Relaxed structures from a DFT study of RuO4 adsorbed on Si(100)-(2×1), with one Cl on each dimer atom

They can include metastable forms and reference structures, such as a clean host or a free molecule. Learned potentials proposed many of the starting structures, and made any amorphous part.

A slab (Cl8H16O4RuSi56), relaxed in r2SCAN+rVV10 with the first 32 atoms held:
85
Lattice="10.8715 0 0 0 10.8715 0 0 0 28" pbc="T T F"
H 0.805 0.805 5.004
H 6.24 0.804 5
H 1.913 1.913 5.004
H 7.35 1.914 5
H 3.523 3.523 5.004
H 8.958 3.522 5
H 4.63 4.63 5.004
H 10.068 4.632 5
H 0.804 6.24 5
H 6.241 6.241 5.004
H 7.348 7.348 5.004
H 1.914 7.35 5
H 3.522 8.958 5
H 8.959 8.959 5.004
H 4.632 10.068 5
H 10.066 10.066 5.004
Si 0 0 5.927
Si 5.436 0 5.927
Si 2.718 2.718 5.927
Si 8.154 2.718 5.927
Si 0 5.436 5.927
Si 5.436 5.436 5.927
Si 2.718 8.154 5.927
Si 8.154 8.154 5.927
Si 4.077 1.359 7.286
Si 9.513 1.359 7.286
Si 1.359 4.077 7.286
Si 6.795 4.077 7.286
Si 4.077 6.795 7.286
Si 9.513 6.795 7.286
Si 1.359 9.513 7.286
Si 6.795 9.513 7.286
Si 8.133 0.026 8.64
Si 5.452 2.707 8.65
Si 10.858 2.729 8.627
Si 8.134 5.432 8.618
Si 2.709 5.454 8.644
Si 0.046 8.12 8.64
Si 5.411 8.173 8.648
Si 2.742 10.851 8.677
Si 6.785 6.806 9.945
Si 9.547 9.523 9.89
Si 1.382 1.411 9.963
Si 9.44 4.039 9.976
Si 4.112 4.12 9.952
Si 6.778 1.355 10.073
Si 1.379 6.771 10.088
Si 4.07 9.467 10.114
Si 8.18 8.186 11.206
Si 0.039 10.858 11.231
Si 2.746 2.814 11.308
Si 5.47 5.442 11.325
Si 10.75 5.41 11.318
Si 5.421 0.001 11.471
Si 8.16 2.699 11.458
Si 2.765 8.059 11.564
Si 1.126 3.939 12.627
Si 9.55 1.221 12.692
Si 3.997 1.433 12.73
Si 9.446 6.848 12.656
Si 6.911 9.485 12.683
Si 1.332 9.551 12.707
Si 6.799 4.133 12.759
Si 4.249 6.689 12.91
Si 2.209 0.483 13.937
Si 0.432 2.108 13.921
Si 6.064 7.741 13.943
Si 10.415 8.607 13.882
Si 8.708 10.304 13.932
Si 5.108 3.051 14.001
Si 7.724 5.959 13.978
Cl 1.485 5.356 14.151
Si 4.133 5.093 14.753
Cl 5.927 2.147 15.665
O 5.471 5.545 15.703
Cl 5.531 8.597 15.746
Cl 0.002 2.667 15.845
Cl 8.526 5.467 15.807
Cl 0.1 8.141 15.81
Cl 2.685 0.06 15.89
Cl 8.41 10.724 15.921
O 3.234 5.019 16.183
Ru 4.634 5.402 17.411
O 4.386 6.902 18.098
O 5.118 4.028 18.224

A slab (Cl8H16O4RuSi56), relaxed in r2SCAN+rVV10 with the first 32 atoms held:
85
Lattice="10.8715 0 0 0 10.8715 0 0 0 28" pbc="T T F"
H 0.805 0.805 5.004
H 6.24 0.804 5
H 1.913 1.913 5.004
H 7.35 1.914 5
H 3.523 3.523 5.004
H 8.958 3.522 5
H 4.63 4.63 5.004
H 10.068 4.632 5
H 0.804 6.24 5
H 6.241 6.241 5.004
H 7.348 7.348 5.004
H 1.914 7.35 5
H 3.522 8.958 5
H 8.959 8.959 5.004
H 4.632 10.068 5
H 10.066 10.066 5.004
Si 0 0 5.927
Si 5.436 0 5.927
Si 2.718 2.718 5.927
Si 8.154 2.718 5.927
Si 0 5.436 5.927
Si 5.436 5.436 5.927
Si 2.718 8.154 5.927
Si 8.154 8.154 5.927
Si 4.077 1.359 7.286
Si 9.513 1.359 7.286
Si 1.359 4.077 7.286
Si 6.795 4.077 7.286
Si 4.077 6.795 7.286
Si 9.513 6.795 7.286
Si 1.359 9.513 7.286
Si 6.795 9.513 7.286
Si 2.721 0.02 8.608
Si 8.135 0.017 8.639
Si 10.847 2.75 8.645
Si 2.697 5.449 8.645
Si 0.028 8.118 8.643
Si 5.437 8.14 8.619
Si 5.459 2.703 8.651
Si 8.165 5.416 8.694
Si 1.344 1.37 9.93
Si 4.047 4.055 9.944
Si 9.499 9.483 9.912
Si 4.12 9.558 9.927
Si 6.721 6.758 10.012
Si 6.822 1.376 10.07
Si 9.569 4.096 10.124
Si 1.374 6.785 10.084
Si 10.828 0.011 11.218
Si 2.736 2.67 11.284
Si 8.174 8.1 11.255
Si 2.733 8.299 11.292
Si 5.28 5.411 11.385
Si 5.492 10.793 11.383
Si 8.159 2.753 11.482
Si 0.111 5.403 11.58
Si 4.019 1.223 12.63
Si 1.262 9.564 12.643
Si 9.588 1.317 12.725
Si 4.108 7.067 12.71
Si 6.935 9.46 12.707
Si 6.671 4.1 12.765
Si 9.442 6.787 12.753
Si 1.606 3.977 12.885
Si 2.208 0.416 13.911
Si 0.537 2.168 13.947
Si 5.122 2.766 13.94
Si 10.376 8.616 13.888
Si 8.728 10.362 13.939
Si 7.598 5.913 13.977
Si 5.992 7.727 13.964
Cl 2.491 6.929 14.106
Si 3.385 4.2 14.572
O 4.468 5.347 15.225
Cl 5.95 2.003 15.661
Cl 10.862 8.15 15.837
Cl 2.728 10.776 15.833
Cl 10.778 2.579 15.863
Cl 8.044 5.44 15.929
Cl 5.514 8.328 15.869
Cl 8.378 10.661 15.942
O 2.709 4.004 16.088
Ru 3.848 5.226 17.021
O 2.98 6.587 17.445
O 4.977 4.432 17.96

A slab (Cl8H16O4RuSi56), relaxed in r2SCAN+rVV10 with the first 32 atoms held:
85
Lattice="10.8715 0 0 0 10.8715 0 0 0 28" pbc="T T F"
H 0.805 0.805 5.004
H 6.24 0.804 5
H 1.913 1.913 5.004
H 7.35 1.914 5
H 3.523 3.523 5.004
H 8.958 3.522 5
H 4.63 4.63 5.004
H 10.068 4.632 5
H 0.804 6.24 5
H 6.241 6.241 5.004
H 7.348 7.348 5.004
H 1.914 7.35 5
H 3.522 8.958 5
H 8.959 8.959 5.004
H 4.632 10.068 5
H 10.066 10.066 5.004
Si 0 0 5.927
Si 5.436 0 5.927
Si 2.718 2.718 5.927
Si 8.154 2.718 5.927
Si 0 5.436 5.927
Si 5.436 5.436 5.927
Si 2.718 8.154 5.927
Si 8.154 8.154 5.927
Si 4.077 1.359 7.286
Si 9.513 1.359 7.286
Si 1.359 4.077 7.286
Si 6.795 4.077 7.286
Si 4.077 6.795 7.286
Si 9.513 6.795 7.286
Si 1.359 9.513 7.286
Si 6.795 9.513 7.286
Si 8.175 0.004 8.634
Si 5.44 2.739 8.634
Si 5.395 8.182 8.625
Si 2.746 10.831 8.625
Si 10.853 2.726 8.651
Si 8.162 5.418 8.651
Si 2.669 5.483 8.661
Si 0.048 8.104 8.661
Si 1.358 1.307 9.915
Si 6.743 6.794 9.915
Si 6.866 1.43 9.973
Si 4.058 4.114 9.952
Si 9.55 9.494 9.951
Si 9.53 4.094 10.076
Si 4.054 9.49 10.059
Si 1.439 6.874 10.163
Si 2.699 2.68 11.219
Si 8.117 8.134 11.219
Si 5.496 0.06 11.253
Si 5.396 5.49 11.322
Si 0.054 10.832 11.321
Si 8.171 2.735 11.469
Si 0.008 5.443 11.479
Si 2.817 8.252 11.703
Si 4.211 1.484 12.552
Si 6.92 9.646 12.551
Si 9.571 1.261 12.704
Si 1.314 3.858 12.699
Si 6.697 4.135 12.704
Si 9.294 6.749 12.699
Si 3.824 6.484 12.798
Si 1.047 9.259 12.797
O 3.431 0.457 13.636
O 5.894 8.864 13.635
Ru 3.753 9.187 13.729
Si 4.968 3.186 13.926
Si 8.622 10.404 13.926
Si 0.384 2.175 14.009
Si 3.064 4.626 13.966
Si 7.612 5.818 14.009
Si 10.062 8.499 13.966
O 4.415 7.105 14.292
O 1.67 9.848 14.291
Si 2.055 0.552 14.574
Si 5.99 7.49 14.574
Cl 8.02 0.087 15.815
Cl 5.522 2.583 15.815
Cl 10.621 2.823 15.857
Cl 2.591 5.14 15.906
Cl 8.26 5.183 15.857
Cl 10.577 8.027 15.906
Cl 2.557 0.733 16.522
Cl 6.173 7.994 16.522

A slab (Cl8H16Si56), relaxed in r2SCAN+rVV10 with the first 32 atoms held:
80
Lattice="10.8715 0 0 0 10.8715 0 0 0 28" pbc="T T F"
H 0.805 0.805 5.004
H 6.24 0.804 5
H 1.913 1.913 5.004
H 7.35 1.914 5
H 3.523 3.523 5.004
H 8.958 3.522 5
H 4.63 4.63 5.004
H 10.068 4.632 5
H 0.804 6.24 5
H 6.241 6.241 5.004
H 7.348 7.348 5.004
H 1.914 7.35 5
H 3.522 8.958 5
H 8.959 8.959 5.004
H 4.632 10.068 5
H 10.066 10.066 5.004
Si 0 0 5.927
Si 5.436 0 5.927
Si 2.718 2.718 5.927
Si 8.154 2.718 5.927
Si 0 5.436 5.927
Si 5.436 5.436 5.927
Si 2.718 8.154 5.927
Si 8.154 8.154 5.927
Si 4.077 1.359 7.286
Si 9.513 1.359 7.286
Si 1.359 4.077 7.286
Si 6.795 4.077 7.286
Si 4.077 6.795 7.286
Si 9.513 6.795 7.286
Si 1.359 9.513 7.286
Si 6.795 9.513 7.286
Si 8.129 0.025 8.643
Si 5.446 2.702 8.645
Si 10.857 2.734 8.638
Si 8.162 5.421 8.622
Si 2.7 5.454 8.642
Si 0.035 8.121 8.638
Si 5.411 8.181 8.645
Si 2.738 10.859 8.671
Si 4.094 4.107 9.939
Si 6.803 6.803 9.911
Si 9.532 9.514 9.896
Si 1.373 1.403 9.968
Si 9.47 4.048 10.026
Si 6.771 1.356 10.073
Si 1.37 6.782 10.084
Si 4.069 9.494 10.105
Si 8.162 8.175 11.217
Si 0.023 10.848 11.231
Si 2.746 2.792 11.318
Si 5.474 5.445 11.252
Si 10.787 5.436 11.396
Si 5.407 0.024 11.489
Si 8.138 2.704 11.463
Si 2.752 8.088 11.52
Si 9.506 1.197 12.676
Si 1.141 3.887 12.664
Si 6.745 4.137 12.728
Si 9.432 6.862 12.696
Si 6.87 9.468 12.691
Si 1.32 9.55 12.712
Si 4.007 1.471 12.783
Si 4.199 6.655 12.778
Si 2.203 0.482 13.942
Si 0.378 2.056 13.922
Si 7.654 5.954 13.928
Si 5.973 7.697 13.885
Si 10.394 8.626 13.908
Si 8.658 10.297 13.938
Si 4.992 3.226 14.025
Cl 1.667 5.054 14.441
Si 3.944 5.292 14.743
Cl 5.781 2.37 15.747
Cl 10.729 2.585 15.84
Cl 0.044 8.113 15.836
Cl 5.485 8.324 15.793
Cl 2.66 0.03 15.896
Cl 8.164 5.483 15.868
Cl 8.264 10.745 15.902
